Relaxed point defects in ZrNbAl6 (P4/mmm)

Each is one defect in a periodic cell, named by the atoms that it adds and removes. Nearby atoms may have rearranged, and its site needn't be the most stable one. Unless it was free, the lattice is the bulk crystal's, which may come from another functional.

One interstitial B atom (Al48BNb8Zr8), relaxed in r2SCAN with the lattice free:
65
Lattice="-7.7765 -7.7765 0 7.7765 0 -8.7835 15.5531 -15.553 -17.5671" pbc="T T T"
Nb 13.607 -17.51 -21.951
Nb 17.495 -13.622 -21.952
Al 15.445 -13.622 -19.895
Al 17.495 -11.571 -19.895
Al 13.611 -19.437 -19.79
Al 11.68 -17.506 -19.79
Al 15.534 -17.514 -19.79
Al 13.603 -15.583 -19.79
Al 9.719 -21.398 -18.397
Zr 11.666 -15.569 -17.56
Al 9.719 -13.622 -17.569
Zr 11.666 -11.674 -17.56
Zr 15.548 -7.793 -17.56
Zr 7.846 -19.525 -17.538
Al 9.719 -17.497 -17.545
Al 13.595 -13.622 -17.545
Al 13.607 -9.733 -17.536
Al 5.83 -19.442 -15.324
Al 7.763 -17.51 -15.324
Al 5.831 -15.578 -15.324
Al 9.719 -15.566 -15.325
Al 7.775 -13.622 -15.325
Al 11.663 -13.622 -15.325
Al 9.719 -11.678 -15.325
Al 11.675 -9.734 -15.324
Al 7.766 -15.575 -13.208
Nb 5.822 -13.622 -13.168
Al 7.766 -11.669 -13.208
Al 11.672 -11.669 -13.208
Nb 5.831 -9.733 -13.167
Nb 9.719 -9.725 -13.168
Al 3.894 -15.574 -13.13
Al 3.894 -11.67 -13.13
Al 7.767 -7.797 -13.13
Al 3.884 -13.622 -11.015
Al 5.827 -11.66 -11.006
Al 3.904 -9.737 -11.006
Al 7.757 -9.73 -11.006
Al 5.834 -7.807 -11.006
Al 9.719 -7.787 -11.015
Al 7.777 -5.845 -11.015
Al 9.719 -3.904 -11.015
Al 1.942 -9.746 -8.761
Zr 0.069 -7.718 -8.754
Zr 3.815 -7.718 -8.754
Al 5.843 -5.845 -8.761
Zr 3.815 -3.972 -8.754
Zr 7.771 -3.898 -8.777
Al 5.831 -1.957 -8.752
B 1.942 -5.845 -7.442
Al -1.946 -11.666 -6.54
Al -0.014 -9.734 -6.54
Al 1.942 -7.876 -6.483
Al -1.946 -7.801 -6.54
Al -0.088 -5.845 -6.482
Al 3.973 -5.845 -6.482
Al 1.942 -3.815 -6.482
Al 3.898 -1.957 -6.54
Nb -1.937 -5.845 -4.385
Nb 1.942 -5.845 -4.417
Nb 1.942 -1.966 -4.385
Al 3.895 -0.022 -4.424
Al -0.01 -3.893 -4.347
Al -3.784 -5.845 -2.328
Al 1.942 -0.119 -2.328
